Relaxed structures from a DFT study of amorphous Ta48Si12N40; melt-quenched

They can include metastable forms, forms that only their symmetry keeps from distorting, and reference structures, such as a clean host or a free molecule. Many lattices were held, and may come from another functional. Learned potentials proposed many of the starting structures, and made any amorphous part.

A cell of the glass (56 N, 17 Si and 67 Ta atoms), relaxed in PBEsol with its volume free:
140
Lattice="12.2724 0 0 0 12.2724 0 0 0 12.2724" pbc="T T T"
Ta 6.069 0.185 0.015
N 4.566 7.252 0.067
N 4.805 1.746 0.238
Ta 9.16 6.539 0.208
Ta 0.059 6.399 0.318
Ta 6.302 6.044 0.55
Ta 10.857 9.03 0.664
Si 7.897 9.041 0.76
Ta 11.324 0.79 1.052
Si 10.464 4.447 1.131
Ta 5.17 8.93 1.127
Ta 6.043 3.168 1.161
Ta 8.675 1.974 1.327
Si 1.558 12.231 1.285
Ta 0.695 3.293 1.446
Ta 3.112 4.892 1.393
N 2.962 8.86 1.413
Si 1.285 9.45 1.398
N 10.512 11.033 1.405
N 0.268 7.935 1.538
N 1.111 5.387 1.643
Ta 3.456 1.614 1.816
N 5.021 4.76 1.888
Si 4.935 11.392 2.022
Si 7.443 12.045 2.222
N 2.512 3.296 2.462
N 6.832 6.036 2.53
Si 9.898 7.401 2.487
N 7.605 3.219 2.564
N 10.133 1.152 2.674
N 3.18 6.443 2.729
Ta 8.559 5.082 2.8
Ta 12.052 10.987 2.789
Ta 9.206 10.118 2.887
N 5.118 2.436 2.951
Ta 7.354 7.905 3.029
N 5.278 8.178 3.132
Ta 10.847 2.985 3.339
Ta 3.239 8.359 3.352
Ta 5.067 6.032 3.496
Ta 11.998 8.358 3.542
Ta 2.69 11.46 3.625
N 12.233 4.442 3.708
Ta 1.414 5.903 3.707
N 3.102 1.177 3.873
Ta 5.621 10.073 4.086
Ta 5.165 0.671 4.158
Ta 6.621 3.055 4.34
N 9.503 4.147 4.317
N 10.736 9.871 4.28
Ta 3.64 3.155 4.376
N 8.657 6.628 4.382
N 1.526 7.857 4.38
N 0.824 11.915 4.417
Ta 9.483 0.665 4.51
N 7.63 9.489 4.468
Ta 10.743 5.801 4.639
N 3.541 9.901 4.853
N 5.268 4.613 5.072
N 2.425 4.717 5.087
N 8.058 1.859 5.185
N 10.907 2.082 5.177
Ta 9.385 8.414 5.161
N 6.166 11.672 5.445
Ta 0.7 3.719 5.479
Ta 7.067 5.97 5.528
Ta 1.891 1.009 5.636
Ta 12.003 10.741 5.706
N 10.237 11.738 5.944
N 10.875 7.294 6.103
Ta 9.337 3.313 6.202
Ta 3.865 5.917 6.241
Ta 2.239 8.712 6.23
Si 5.489 8.011 6.289
N 11.218 4.47 6.414
Ta 4.118 11.299 6.426
Si 4.522 1.823 6.516
Ta 7.043 10.16 6.526
Ta 6.973 0.958 6.7
Ta 11.44 1.041 6.795
N 2.051 6.824 6.905
N 0.384 9.186 6.897
N 0.865 2.378 7.02
Ta 0.06 6.156 7.046
N 8.946 9.366 7.042
Ta 6.037 3.883 7.104
N 0.815 12.086 7.09
N 3.275 0.779 7.296
N 2.625 10.3 7.497
Si 8.364 5.386 7.576
Ta 10.824 8.715 7.798
Ta 9.606 11.318 7.799
N 5.255 10.464 7.904
N 7.57 11.609 7.917
Si 5.754 6.415 7.984
Ta 7.901 7.823 7.97
Ta 11.697 3.485 8.244
Si 9.507 1.568 8.294
Ta 1.677 1.249 8.533
Ta 0.768 10.601 8.513
Si 4.118 4.721 8.576
N 0.96 4.919 8.589
N 11.914 7.175 8.751
Ta 2.118 6.566 9.001
Ta 3.727 9.521 8.978
Si 6.441 2.344 9.072
Ta 8.84 3.682 9.262
Ta 10.114 6.328 9.438
N 7.298 9.064 9.509
Ta 6.468 10.824 9.527
N 3.841 7.662 9.837
N 10.737 4.406 9.88
N 0.919 0.002 9.966
N 2.849 2.023 10.043
Ta 6.769 5.196 9.981
Ta 11.116 0.596 10.117
Ta 1.884 3.897 10.086
N 1.794 9.644 10.097
Si 10.673 10.389 10.062
Ta 0.024 8.308 10.374
Ta 5.829 8.08 10.668
Ta 8.956 8.61 10.676
Ta 4.56 2.887 10.818
Ta 8.071 1.603 10.936
Ta 4.052 5.813 10.93
N 7.513 11.918 10.871
N 1.409 6.854 11.106
N 7.423 6.87 11.204
Ta 10.965 3.005 11.332
N 10.671 7.379 11.345
Si 4.551 10.549 11.287
Ta 1.295 1.418 11.485
Ta 0.674 10.827 11.49
N 5.671 4.461 11.623
Ta 2.855 8.602 11.592
N 0.712 3.47 11.68
N 9.894 1.113 11.839
N 3.087 4.209 11.793
Si 8.432 4.049 11.95
Ta 9.11 11.361 12.176

A cell of the glass (56 N, 17 Si and 67 Ta atoms), relaxed in PBEsol with its volume free:
140
Lattice="12.1637 0 0 0 12.1637 0 0 0 12.1637" pbc="T T T"
N 8.994 2.499 0.013
Ta 4.953 9.786 0.102
N 0.103 3.93 0.225
Ta 8.999 10.686 0.224
N 5.675 7.666 0.574
N 3.284 8.449 0.584
Ta 11.188 8.837 0.561
N 5.446 2.118 0.721
Ta 11.249 5.722 0.728
Ta 3.506 3.001 0.788
Ta 6.908 5.959 1.008
Ta 6.706 0.344 1.121
N 9.137 5.989 1.138
Ta 10.165 1.121 1.217
Si 1.242 10.246 1.265
Si 4.097 11.879 1.281
N 9.24 8.99 1.442
Ta 9.098 3.924 1.513
Ta 7.12 8.832 1.644
N 7.078 4.022 1.744
N 0.094 1.584 1.813
Ta 1.519 7.743 1.812
Si 11.474 11.196 1.787
N 8.593 11.945 1.889
N 11.545 7.415 2.093
Ta 0.646 3.557 2.281
Ta 4.333 7.841 2.288
N 10.975 4.535 2.406
Ta 2.003 0.801 2.513
N 3.763 2.041 2.628
Si 2.442 5.438 2.57
Ta 5.886 2.546 2.744
N 7.473 7.052 2.761
Ta 9.507 7.425 2.771
N 9.666 2.29 2.914
Ta 5.309 10.525 3.048
Ta 9.466 10.393 3.146
N 6.152 0.394 3.185
N 7.291 10.001 3.227
Si 2.577 9.464 3.473
N 5.117 4.371 3.623
Ta 11.99 6.048 3.646
Ta 8.232 0.943 3.652
Ta 11.471 1.231 3.699
N 2.466 11.208 3.783
Ta 6.185 6.057 3.941
Ta 3.303 3.422 3.996
N 1.394 2.18 4.097
Ta 10.174 3.87 4.172
N 9.923 5.959 4.236
N 4.504 6.993 4.271
N 9.242 8.664 4.461
Ta 0.374 11.016 4.477
Si 0.2 8.505 4.613
N 7.047 2.317 4.684
Ta 2.469 6.896 4.858
Ta 5.775 0.479 5.221
N 2.896 8.99 5.226
Ta 7.526 10.022 5.212
Ta 0.586 3.731 5.279
N 5.361 10.591 5.254
Si 10.002 11.929 5.269
N 7.294 5.151 5.429
Ta 5.073 8.581 5.426
Ta 5.751 3.608 5.464
N 0.888 5.751 5.451
Ta 8.666 6.744 5.632
N 6.993 7.921 5.666
N 3.775 0.748 5.82
Ta 3.253 10.977 5.834
N 3.7 3.196 5.969
Ta 10.293 9.462 6.123
Si 11.163 1.863 6.152
N 1.264 11.478 6.19
Ta 1.902 1.405 6.299
Si 10.557 4.176 6.665
Ta 12.114 7.027 6.716
N 10.096 7.465 6.932
Ta 8.043 0.027 7.002
Ta 8.074 4.031 7.014
N 1.386 3.3 7.22
Ta 2.778 8.512 7.238
N 8.416 9.983 7.219
N 6.148 0.728 7.3
N 8.477 2.013 7.321
N 3.095 6.52 7.258
Ta 3.094 4.536 7.403
Ta 4.458 1.873 7.489
N 4.928 8.453 7.503
Ta 11.766 11.866 7.456
Ta 6.944 8.609 7.8
N 11.154 9.959 7.933
N 3.318 10.551 7.894
N 0.949 8.194 8.029
Si 5.704 4.176 8.068
N 1.29 0.65 8.2
Ta 9.752 5.936 8.298
Ta 0.114 4.499 8.442
Ta 10.199 2.191 8.496
Si 7.288 6.206 8.621
Ta 4.757 6.639 8.759
Ta 7.053 1.885 8.917
Ta 9.483 10.557 9.01
Ta 1.849 2.373 9.086
N 8.016 12.101 9.085
Ta 1.787 6.649 9.218
N 10.664 0.179 9.299
Ta 4.54 9.55 9.284
N 3.753 1.497 9.442
N 2.149 4.572 9.411
Ta 11.932 8.933 9.545
Ta 2.63 11.716 9.483
N 12.002 2.801 9.573
Si 8.445 3.908 9.65
N 3.33 7.97 9.782
N 0.955 10.536 9.882
Ta 4.095 3.695 10.114
Si 11.292 6.15 10.257
N 4.76 11.223 10.394
Ta 6.856 11.21 10.502
Si 9.571 8.43 10.559
Ta 9.149 0.921 10.718
Si 6.148 5.31 10.7
Ta 6.801 7.956 10.792
N 6.94 1.122 11.029
Ta 10.659 3.445 11.02
Ta 2.216 9.288 11.137
Ta 11.66 11.528 11.105
Ta 4.802 0.993 11.179
N 2.401 2.813 11.172
Ta 8.771 5.94 11.174
N 11.066 1.352 11.528
Ta 1.715 4.859 11.465
Ta 4.073 6.828 11.539
Si 0.724 7.281 11.505
Ta 6.968 3.093 11.875
N 7.1 9.696 11.884
N 3.73 4.849 12.017
Ta 0.825 1.937 12.06
Si 2.247 11.884 12.067

A cell of the glass (56 N, 17 Si and 67 Ta atoms), relaxed in PBEsol with its volume free:
140
Lattice="12.2643 0 0 0 12.2643 0 0 0 12.2643" pbc="T T T"
Si 5.473 2.659 0.218
Ta 10.713 7.892 0.182
Si 1.541 1.049 0.502
Ta 10.147 4.861 0.471
Si 9.646 0.646 0.576
Ta 4.08 0.545 0.669
Ta 6.154 8.18 0.654
N 6.904 6.148 0.837
Si 3.636 10.063 0.865
Si 0.867 11.134 1.043
N 9.398 6.722 1.123
Ta 1.269 8.387 1.067
N 0.949 6.294 1.248
N 5.843 11.691 1.248
N 8.507 4.055 1.293
Ta 10.647 10.492 1.399
Ta 6.98 1.139 1.523
Ta 3.018 5.809 1.472
Ta 7.641 10.615 1.555
N 4.902 5.01 1.885
Ta 0.414 4.501 2.011
N 11.432 8.619 1.959
N 2.328 3.901 2.145
Ta 6.736 4.065 2.085
N 7.827 8.714 2.156
Ta 11.795 0.694 2.262
Ta 9.706 2.712 2.304
N 10.672 4.603 2.439
Ta 4.152 3.107 2.517
Ta 3.927 8.235 2.515
Ta 7.978 6.766 2.589
N 4.424 1.085 2.718
N 5.867 7.429 2.765
Ta 2.335 0.742 3.009
N 1.773 8.828 3.01
Ta 4.775 11.223 3.115
N 7.925 2.02 3.217
Ta 9.119 0.024 3.316
N 10.932 11.256 3.372
N 3.195 6.526 3.462
Ta 12.092 9.594 3.646
N 7.149 5.151 3.75
N 7.756 10.828 3.745
Ta 5.118 5.785 3.819
Ta 6.604 9.125 3.888
N 0.596 0.884 4.034
N 2.804 11.414 3.969
Ta 6.02 1.633 4.058
N 0.417 4.477 4.106
N 4.632 9.274 4.316
Ta 2.409 4.804 4.354
Ta 10.638 4.803 4.394
N 9.362 6.414 4.411
Ta 2.689 9.579 4.611
N 5.328 12.114 4.895
Ta 11.198 1.298 5.072
Si 2.534 2.331 5.121
Ta 8.665 2.574 5.114
N 11.026 8.844 5.076
Si 4.608 3.498 5.23
N 9.216 0.507 5.372
N 0.905 10.108 5.533
Ta 7.571 5.782 5.593
N 5.766 6.825 5.611
Ta 7.232 11.717 5.563
Ta 1.46 12.11 5.745
N 10.604 3.156 5.773
N 6.716 9.613 5.87
N 6.822 1.536 6.019
Si 2.572 6.822 5.994
Ta 10.287 7.36 6.079
N 11.484 5.759 6.157
Ta 0.272 3.829 6.358
N 1.848 5.203 6.409
Ta 4.565 1.065 6.463
N 8.211 4.082 6.504
N 11.719 12.13 6.465
Ta 5.014 8.516 6.603
Ta 4.707 5.545 6.844
N 8.32 7.214 6.822
Ta 11.625 10.061 6.981
Ta 1.887 8.906 7.107
Si 3.633 11.002 7.08
Ta 6.445 3.257 7.192
Ta 9.741 0.01 7.301
Si 2.143 2.023 7.425
N 9.98 8.967 7.437
Ta 7.979 9.292 7.431
N 7.932 11.355 7.504
Ta 0.532 6.281 7.739
Ta 9.795 3.451 7.753
N 10.536 1.654 8.091
N 5.293 1.629 8.281
N 6.124 8.755 8.343
Ta 0.153 0.78 8.376
N 11.656 4.303 8.375
Si 3.247 7.23 8.512
Si 8.46 6.776 8.575
Ta 6.657 0.113 8.728
N 5.433 4.634 8.654
Si 1.67 10.854 8.657
Ta 4.151 9.579 9.227
Ta 3.612 0.593 9.321
Si 7.929 2.272 9.279
N 1.623 5.257 9.277
Ta 10.466 8.399 9.345
Ta 5.7 6.882 9.401
Si 10.915 11.012 9.359
N 5.142 11.381 9.489
Ta 1.011 3.362 9.649
Ta 7.421 4.708 9.624
N 12.086 7.031 9.551
Ta 3.604 4.919 9.695
Ta 10.575 5.49 9.738
N 1.617 0.02 9.757
Ta 1.196 8.578 9.843
N 3.112 2.76 9.999
Ta 5.348 2.778 10.013
Ta 10.01 1.077 10.107
N 11.887 1.884 10.182
Ta 7.321 8.887 10.156
N 5.313 8.657 10.872
N 8.985 4.749 11.002
N 9.225 8.402 11.035
Si 7.62 0.498 11.164
Ta 0.936 6.038 11.201
Ta 2.273 10.957 11.185
Ta 9.27 10.519 11.318
Ta 3.538 7.649 11.388
Si 11.997 10.055 11.388
Ta 5.579 10.911 11.425
N 11.265 6.109 11.606
Ta 8.141 6.632 11.555
N 0.905 3.974 11.729
N 3.209 5.516 11.664
Ta 8.098 2.953 11.853
Ta 2.843 3.315 12.036
N 7.297 9.832 11.98
Ta 11.738 2.495 12.11
Ta 5.396 5.234 12.053
